Relaxed structures: amorphous Ni40Co29Fe18B13

A learned potential made each cell by melting and quenching, and DFT then relaxed it at 0 K.

A cell of the glass, with its volume free (13 B, 29 Co, 18 Fe and 40 Ni atoms), relaxed in r2SCAN:
100
Lattice="10.1196 0 0 0 10.1196 0 0 0 10.1196" pbc="T T T"
Ni 6.807 7.667 0.028
Co 1.939 4.846 0.103
Ni 5.895 0.071 0.237
Ni 1.157 1.112 0.349
B 4.8 1.851 0.273
Co 6.665 2.483 0.432
Fe 9.422 5.016 0.532
Co 9.313 7.846 0.458
Fe 3.402 0.118 0.565
B 3.069 6.604 0.58
Ni 6.763 4.982 0.694
B 9.484 0.296 1.116
Ni 2.41 2.917 1.434
Ni 1.07 6.694 1.356
Co 4.978 3.609 1.636
Co 5.171 6.569 1.731
Ni 0.865 9.234 1.749
Ni 7.82 1.258 1.904
Co 7.884 6.494 1.968
Ni 5.5 8.837 2.024
Fe 7.877 8.899 1.984
Fe 3.139 8.259 2.13
Ni 4.968 1.139 2.2
Fe 3.2 5.164 2.301
Fe 0.192 2.087 2.373
Co 8.169 3.79 2.354
Ni 0.81 4.482 2.377
Ni 2.538 0.875 2.689
B 9.597 5.808 2.658
B 3.749 2.652 2.892
Co 6.188 5.114 3.146
Ni 9.375 0.099 3.281
Co 9.658 7.74 3.353
Ni 1.866 6.909 3.479
Fe 6.213 2.547 3.608
B 8.348 1.863 3.769
Ni 6.643 7.69 3.833
Fe 6.595 0.016 3.885
Ni 2.065 3.145 3.853
Ni 4.275 6.737 3.919
Ni 4.212 9.51 3.894
Co 1.431 9.542 4.141
Co 9.584 3.474 4.189
Ni 4.405 4.059 4.278
Fe 8.073 5.911 4.269
Co 4.095 1.647 4.61
Ni 0.286 5.606 4.573
B 2.987 8.115 4.604
Ni 2.545 5.258 5.046
Ni 7.456 3.826 5.065
Ni 8.805 9.038 5.249
Ni 9.743 1.431 5.291
Co 5.835 5.768 5.41
Ni 1.888 1.508 5.538
B 9.3 7.071 5.48
Co 1.08 7.769 5.504
Co 7.423 1.349 5.588
B 2.936 3.395 5.688
Fe 5.269 8.207 5.73
B 7.023 9.38 6.01
Co 3.028 9.613 6.05
Ni 0.856 3.631 6.11
Ni 5.623 2.841 6.208
Fe 5.294 0.452 6.258
Co 3.414 6.97 6.289
Co 7.399 7.315 6.435
Ni 8.991 5.317 6.555
Co 0.668 9.879 6.586
Ni 4.156 4.68 6.834
Fe 8.735 2.888 7.015
Ni 1.198 5.852 6.981
Co 3.523 2.084 7.084
Co 6.776 4.692 7.216
Fe 8.585 0.16 7.394
Ni 9.571 7.787 7.362
Fe 1.809 8.113 7.667
Ni 5.436 6.679 7.836
Ni 0.722 1.883 7.939
Co 4.113 8.688 7.902
Co 6.491 9.074 8.013
Co 2.323 3.962 8.062
Fe 6.853 1.644 8.218
Ni 2.369 0.203 8.378
Co 4.722 0.709 8.535
Co 0.026 4.259 8.497
Ni 3.006 6.355 8.579
Fe 5.145 3.38 8.75
Co 8.164 6.214 8.751
B 8.263 8.298 8.79
B 6.258 5.411 9.037
Co 7.822 3.82 9.074
Ni 0.543 6.561 9.123
Fe 0.172 9.529 9.09
Co 3.078 2.247 9.42
Fe 9.142 2.056 9.703
B 1.136 3.023 9.754
Ni 8.077 10.005 9.85
Ni 4.487 5.298 9.99
Ni 4.478 7.981 10.046
Ni 2.092 8.311 9.991

A cell of the glass, with its volume free (13 B, 29 Co, 18 Fe and 40 Ni atoms), relaxed in r2SCAN:
100
Lattice="10.1187 0 0 0 10.1187 0 0 0 10.1187" pbc="T T T"
Fe 9.151 3.093 0.058
Fe 3.015 3.297 0.182
Ni 4.91 5.162 0.325
Ni 8.689 7.815 0.499
Ni 6.34 8.437 0.522
Fe 7.251 1.663 0.853
Ni 2.534 5.814 0.878
Ni 4.155 9.457 0.852
Ni 2.136 0.648 1.05
Ni 7.115 6.019 0.955
Ni 9.815 0.939 1.219
Co 4.824 1.889 1.256
Co 0.418 6.707 1.266
Ni 2.159 8.297 1.328
B 5.851 0.092 1.49
B 5.404 6.992 1.458
Co 6.501 3.715 1.615
Ni 9.286 4.86 1.668
Fe 1.032 2.999 1.892
B 2.973 2.186 2.049
Fe 7.878 9.664 2.095
Co 3.744 4.143 2.181
Ni 0.006 8.785 2.389
Fe 8.672 2.578 2.527
Co 3.638 6.764 2.645
Co 7.768 7.394 2.712
Ni 5.455 8.591 2.813
Co 1.595 5.182 2.929
Co 3.908 0.69 3.034
Co 5.666 5.697 2.973
B 1.535 7.421 3.093
Fe 6.379 1.131 3.247
Co 1.327 0.71 3.278
Co 7.779 4.98 3.439
B 9.808 4.334 3.537
Fe 5.39 3.269 3.692
Co 9.823 6.517 3.72
Ni 2.987 8.766 3.692
Co 9.078 0.521 3.899
Fe 2.663 2.843 4.021
B 8.956 8.449 4.037
Ni 3.655 5.025 4.35
Ni 0.117 2.608 4.458
Co 7.663 2.926 4.51
Co 7.12 9.251 4.554
B 4.518 1.558 4.707
Ni 0.766 8.724 4.696
Co 4.945 7.224 4.876
Fe 7.605 6.895 5.015
Ni 4.885 9.667 5.04
Co 1.007 4.766 5.093
Co 2.262 6.829 5.063
Fe 2.694 0.723 5.233
Ni 6.232 4.899 5.352
Ni 6.27 1.43 5.603
Fe 8.926 4.517 5.697
Ni 0.483 0.64 5.861
Co 4.409 3.177 5.927
B 4.454 5.554 6.015
Co 8.54 1.598 6.132
Ni 9.934 6.865 6.122
Co 8.869 9.1 6.064
Ni 1.75 2.739 6.288
Ni 3.068 8.818 6.415
Ni 2.709 4.894 6.609
B 5.823 6.385 6.709
Ni 6.494 8.192 6.716
Fe 6.885 3.286 6.974
Fe 4.586 0.915 7.118
B 1.709 6.727 7.092
Ni 7.747 5.86 7.274
Ni 0.869 8.661 7.299
Co 7.169 0.161 7.409
Co 3.852 6.916 7.426
Ni 2.07 0.677 7.581
Ni 9.9 2.822 7.595
Ni 0.435 5.153 7.652
Fe 5.057 4.696 7.854
Co 3.376 2.859 8.027
B 8.681 4.252 8.019
Fe 9.709 0.441 8.096
B 1.588 3.64 8.221
Co 8.718 7.99 8.205
Ni 4.81 8.966 8.277
Ni 7.815 2.037 8.643
B 6.816 8.725 8.72
Ni 2.885 5.206 8.842
Ni 6.103 6.795 8.813
Ni 1.26 7.005 9.084
Co 2.549 9.065 9.075
Co 3.663 0.989 9.321
Ni 5.452 2.82 9.311
Ni 1.151 1.971 9.422
Fe 7.099 4.41 9.387
Ni 9.033 5.793 9.422
Co 5.9 0.494 9.499
Ni 8.194 9.923 9.734
Fe 3.933 7.309 9.895
Co 0.876 4.522 10.006
Ni 0.393 9.187 9.951

A cell of the glass, with its volume free (13 B, 29 Co, 18 Fe and 40 Ni atoms), relaxed in r2SCAN:
100
Lattice="10.1134 0 0 0 10.1134 0 0 0 10.1134" pbc="T T T"
Ni 7.12 6.099 0.168
Ni 3.478 4.727 0.378
Ni 5.73 4.13 0.47
Co 1.446 6.137 0.457
B 5.09 6.08 0.528
B 1.372 0.225 0.921
Ni 8.137 3.653 0.903
Ni 3.341 9.691 0.876
Fe 0.506 4.056 1.054
Co 7.892 8.238 1.114
Co 9.983 1.706 1.174
Co 3.481 7.099 1.275
Ni 6.056 2.048 1.435
Co 2.151 2.335 1.376
Co 9.358 6.063 1.409
Ni 7.996 0.594 1.543
Ni 5.867 9.698 1.685
B 4.196 3.204 1.763
Co 9.965 9.277 1.783
Fe 5.671 7.47 2.182
Co 4.068 1.192 2.349
B 6.766 4.028 2.344
Co 1.681 8.092 2.303
Co 5.012 5.211 2.48
Fe 2.634 4.497 2.578
Fe 7.462 6.137 2.752
Ni 1.85 0.377 2.93
Co 9.108 4.373 3.042
Co 0.991 5.911 3.138
Co 7.682 2.404 3.174
Ni 0.68 2.839 3.184
Ni 4.052 9.017 3.175
Fe 9.456 7.546 3.316
Ni 9.535 0.859 3.442
Ni 7.724 9.213 3.383
Co 5.286 3.105 3.592
Ni 3.356 6.759 3.655
Co 2.966 2.511 3.836
Fe 5.754 0.722 3.897
B 0.447 9.314 3.872
B 5.962 8.575 4.069
Ni 7.096 4.549 4.412
B 7.917 0.889 4.547
Ni 5.64 6.581 4.499
Co 3.846 4.703 4.691
Fe 2.223 8.584 4.741
Ni 3.497 0.575 5.024
Co 7.856 7.297 4.965
Co 1.118 1.345 5.123
Ni 9.185 2.864 5.083
Ni 9.558 5.497 5.069
Fe 1.455 3.817 5.162
Co 6.764 2.299 5.444
Co 1.84 6.105 5.389
Co 0.16 7.804 5.56
Co 6.884 9.641 5.625
Co 9.364 9.945 5.619
Fe 4.552 8.682 5.657
Ni 4.35 2.639 5.909
B 5.262 0.724 6.133
Ni 4.107 6.474 6.345
Ni 5.608 4.585 6.362
Co 7.951 4.629 6.586
B 8.214 8.463 6.645
Ni 6.431 7.089 6.851
Fe 2.052 10.056 6.871
Ni 2.138 2.466 7.104
Co 2.232 7.809 7.137
Ni 0.206 4.096 7.162
Fe 2.778 4.8 7.217
Ni 8.962 6.661 7.226
Ni 8.411 2.47 7.291
Ni 0.151 1.143 7.463
Ni 6.183 1.762 7.625
Ni 8.06 0.099 7.734
Co 3.921 1.128 7.732
Ni 5.744 9.406 7.685
B 4.627 7.754 7.785
Fe 0.005 8.801 7.766
Co 1.017 6.177 8.198
Co 4.452 3.502 8.256
B 7.478 5.933 8.293
Fe 5.335 5.709 8.522
Fe 7.08 3.899 8.621
Ni 3.536 9.171 8.666
Fe 7.548 8.096 8.762
Ni 3.295 6.705 8.994
Ni 1.848 3.73 9.137
Ni 9.82 2.702 9.208
Ni 9.178 5.049 9.172
Ni 1.805 1.019 9.264
B 5.818 2.412 9.501
Ni 7.668 1.657 9.576
Co 5.398 0.427 9.687
Fe 9.574 7.398 9.704
Ni 9.482 10.048 9.693
Fe 1.572 8.519 9.761
Fe 5.39 8.079 9.895
B 7.282 9.792 9.96
Ni 3.898 2.188 10.085

A cell of the glass, with its volume free (13 B, 29 Co, 18 Fe and 40 Ni atoms), relaxed in r2SCAN:
100
Lattice="10.1187 0 0 0 10.1187 0 0 0 10.1187" pbc="T T T"
Co 8.812 5.787 0.008
Co 2.643 3.543 0.064
Fe 4.311 5.447 0.19
Ni 6.735 9.854 0.252
Ni 8.527 1.461 0.407
Co 5.915 7.475 0.354
Ni 0.074 9.725 0.631
Co 4.24 1.675 0.674
Fe 0.233 3.656 0.836
Co 8.326 7.961 0.774
Co 3.598 7.669 0.949
Co 1.046 7.382 0.995
Ni 1.547 1.605 1.134
Co 7.784 3.535 1.365
Co 5.288 3.712 1.465
Ni 2.232 5.463 1.616
Co 2.188 9.567 1.841
Ni 6.505 1.453 1.863
Co 9.81 5.713 2.043
Fe 7.164 5.845 1.998
Fe 4.808 9.565 2.057
B 3.27 1.116 2.337
Ni 3.033 3.233 2.357
Ni 8.303 10.066 2.378
B 0.265 0.116 2.55
Ni 9.611 2.024 2.454
Fe 4.773 6.331 2.505
Ni 6.762 8.228 2.507
Ni 9.688 8.094 2.655
B 6.504 3.515 3.091
Fe 2.794 7.63 3.097
Ni 0.937 3.929 3.348
Co 8.589 4.162 3.328
Co 4.813 1.954 3.403
B 2.835 4.993 3.479
Fe 1.607 1.502 3.612
Ni 7.535 2.041 3.9
Ni 4.947 4.414 3.916
Co 3.316 9.962 3.928
Ni 1.194 6.24 3.952
Ni 6.373 10.066 3.98
Co 8.764 6.375 4.073
Ni 1.026 9.087 4.091
Ni 4.813 8.21 4.165
B 9.667 2.787 4.339
Ni 6.444 6.63 4.302
Fe 9.396 0.682 4.531
Fe 8.292 8.617 4.57
Ni 2.992 3.37 4.795
B 3.607 1.447 4.995
Co 7.033 4.353 5.071
Co 3.538 6.008 5.074
Co 9.664 4.755 5.419
Fe 5.732 2.233 5.595
Fe 2.656 8.123 5.646
Ni 0.994 2.656 5.704
B 6.453 8.647 5.735
Ni 1.9 0.382 5.835
B 5.512 5.614 5.752
Ni 0.228 7.333 5.786
B 0.003 9.305 5.797
Ni 4.841 10.022 5.854
Ni 8.427 2.649 5.983
Co 7.286 0.433 6.233
Co 1.689 5.155 6.299
Ni 7.451 6.395 6.423
Ni 4.997 7.474 6.42
Co 4.424 4.116 6.486
B 8.282 4.472 6.847
Ni 9.715 0.872 6.869
Ni 3.52 1.845 6.884
Co 8.531 8.545 6.945
B 1.439 1.535 7.434
Ni 6.618 3.562 7.543
Ni 10.043 3.528 7.575
Fe 9.588 6.02 7.619
Ni 3.409 9.394 7.576
Co 1.876 7.176 7.742
Fe 0.9 9.32 7.708
Co 2.16 3.384 7.945
Ni 5.588 5.737 7.918
Ni 6.126 8.947 7.904
Fe 5.392 1.065 8.139
Fe 3.259 5.367 8.134
Fe 7.93 1.636 8.169
B 7.601 5.322 8.245
Ni 4.146 7.495 8.721
Ni 4.531 3.325 8.788
Co 7.557 7.288 8.769
Fe 8.624 9.661 8.965
Co 2.753 1.136 9.075
Ni 0.347 1.631 9.125
Ni 10.033 7.729 9.129
Co 8.583 3.674 9.241
Ni 1.017 5.312 9.351
Fe 2.137 8.889 9.619
Co 6.426 2.409 9.831
B 2.465 6.62 9.755
Co 4.473 9.62 9.782
Ni 6.568 4.905 9.91
